Relaxed surfaces of Pd5B2 (C2/c)

Miller indices refer to the conventional cell with roughly a = 12.8 Å, b = 5.0 Å, c = 5.5 Å, beta = 97.0°. A slab's termination, or an adsorbate's site, needn't be the most stable one. Unless it was free, the lattice is the bulk crystal's, which may come from another functional.

A (100) slab (8 B and 20 Pd atoms), relaxed in r2SCAN with the first 12 atoms held:
28
Lattice="4.9605 0 0 0 5.4917 0 0 0 26.0797" pbc="T T F"
Pd 2.932 0.557 11.076
Pd 2.028 3.303 11.076
B 0.999 1.401 11.309
B 3.962 4.146 11.309
Pd 4.61 2.545 12.556
Pd 0.351 5.291 12.556
Pd 2.129 1.711 13.523
Pd 2.831 4.457 13.523
B 1.481 0.11 14.77
B 3.479 2.856 14.77
Pd 4.509 0.954 15.004
Pd 0.452 3.699 15.004
Pd 4.581 2.542 7.219
Pd 0.38 5.288 7.219
B 3.98 0.892 8.423
B 0.981 3.638 8.423
Pd 2.061 1.752 8.553
Pd 2.9 4.498 8.553
Pd 4.629 2.521 9.866
Pd 0.332 5.267 9.866
Pd 2.149 1.736 16.213
Pd 2.812 4.481 16.213
Pd 4.541 2.505 17.527
Pd 0.42 5.251 17.527
B 3.461 0.619 17.657
B 1.499 3.365 17.657
Pd 2.1 1.715 18.86
Pd 2.86 4.461 18.86

A (110) slab (24 B and 60 Pd atoms), relaxed in r2SCAN:
84
Lattice="6.8945 0 0 1.2683 10.91 0 0 0 28.198" pbc="T T F"
Pd 5.426 0.793 7.339
Pd 4.057 10.604 7.276
Pd 1.016 2 8.084
Pd 6.192 8.958 8.099
Pd 5.559 3.541 8.187
Pd 1.755 7.622 8.168
B 3.356 8.953 8.211
B 2.38 3.372 8.652
Pd 1.045 4.887 8.682
Pd 1.761 10.279 8.76
B 5.636 5.383 9.079
Pd 4.265 7.217 9.126
B 6.312 10.76 9.061
Pd 3.551 1.753 9.171
Pd 3.587 4.639 9.736
B 1.531 0.874 9.845
B 2.178 6.359 9.788
Pd 4.297 9.979 9.873
Pd 6.077 1.431 10.126
Pd 6.74 6.888 10.076
Pd 6.134 4.211 10.793
Pd 6.829 9.64 10.803
Pd 1.687 2.788 10.879
Pd 2.349 8.217 10.935
B 4.626 2.753 10.976
B 5.242 8.229 10.957
Pd 1.688 5.547 11.737
Pd 1.068 0.09 11.763
Pd 3.791 0.971 11.842
Pd 4.438 6.417 11.809
B 0.901 3.729 12.636
Pd 3.772 3.739 12.627
B 1.519 9.174 12.632
Pd 4.423 9.184 12.673
Pd 6.223 2.298 12.798
Pd 6.85 7.73 12.778
Pd 6.277 5.043 13.435
Pd 6.911 10.5 13.442
B 3.21 0.179 13.719
B 3.871 5.629 13.702
Pd 1.822 1.974 13.793
Pd 2.463 7.421 13.779
Pd 1.894 4.726 14.405
Pd 2.522 10.189 14.419
B 6.74 1.07 14.496
B 7.401 6.521 14.479
Pd 4.334 1.657 14.763
Pd 4.968 7.11 14.756
Pd 4.387 4.401 15.4
Pd 5.029 9.88 15.42
Pd 7.456 8.426 15.525
B 2.815 2.97 15.562
Pd 6.839 2.961 15.571
B 3.465 8.436 15.566
Pd 6.172 0.283 16.389
Pd 6.82 5.728 16.356
Pd 2.648 6.61 16.435
Pd 2.028 1.153 16.461
B 5.985 3.947 17.222
B 6.637 9.38 17.241
Pd 2.029 3.911 17.319
Pd 2.635 9.392 17.263
Pd 4.476 2.488 17.405
Pd 5.05 7.97 17.395
Pd 4.534 5.269 18.072
Pd 5.139 10.721 18.122
Pd 7.582 7.63 18.325
B 1.538 0.341 18.41
B 2.185 5.826 18.353
Pd 7.024 2.061 18.462
Pd 7.06 4.946 19.027
B 4.975 1.317 19.119
B 5.567 6.849 19.137
Pd 7.614 10.392 19.072
Pd 3.223 7.331 19.438
Pd 2.671 1.812 19.516
B 1.336 3.328 19.546
Pd 5.051 3.159 20.011
B 1.628 8.656 19.987
Pd 3.229 9.988 20.03
Pd 2.7 4.7 20.114
Pd 5.687 8.652 20.099
Pd 5.185 5.907 20.859
Pd 0.928 7.006 20.922

A (111) slab (12 B and 30 Pd atoms), relaxed in r2SCAN:
42
Lattice="6.8945 0 0 -1.1503 7.3104 0 0 0 24.1088" pbc="T T F"
Pd 2.816 4.202 7.23
Pd 0.406 2.613 7.325
Pd 3.629 6.893 7.674
B 5.777 1.553 8.243
Pd 2.933 1.563 8.27
Pd 0.444 0.108 8.484
Pd 0.507 5.034 8.629
B 5.128 5.581 8.562
B 1.652 6.783 8.616
Pd 4.96 3.465 8.795
B 1.948 3.399 8.887
Pd 3.004 5.239 9.742
Pd 0.445 2.469 10.023
Pd 4.96 0.801 10.079
Pd 2.237 0.028 10.594
Pd 5.552 5.682 10.637
Pd 2.972 2.767 10.952
Pd 1.057 4.681 11.719
B 3.954 4.696 11.663
Pd 5.46 3.179 11.938
B 4.351 1.37 12.035
B 1.032 2.52 12.073
Pd -0.077 0.711 12.171
B 0.278 6.504 12.446
Pd 3.175 6.519 12.39
Pd 2.411 1.123 13.157
Pd 3.146 3.862 13.514
Pd 5.575 5.518 13.472
Pd 0.423 3.089 14.029
Pd 4.937 1.421 14.086
Pd 1.228 5.961 14.366
B 3.434 0.491 15.222
Pd 0.423 0.425 15.314
B 2.58 4.417 15.493
B 5.998 5.619 15.547
Pd 3.726 6.167 15.48
Pd 4.939 3.782 15.624
Pd 2.45 2.327 15.839
B 6.5 2.337 15.866
Pd 0.603 4.308 16.435
Pd 4.976 1.277 16.783
Pd 1.416 6.998 16.879
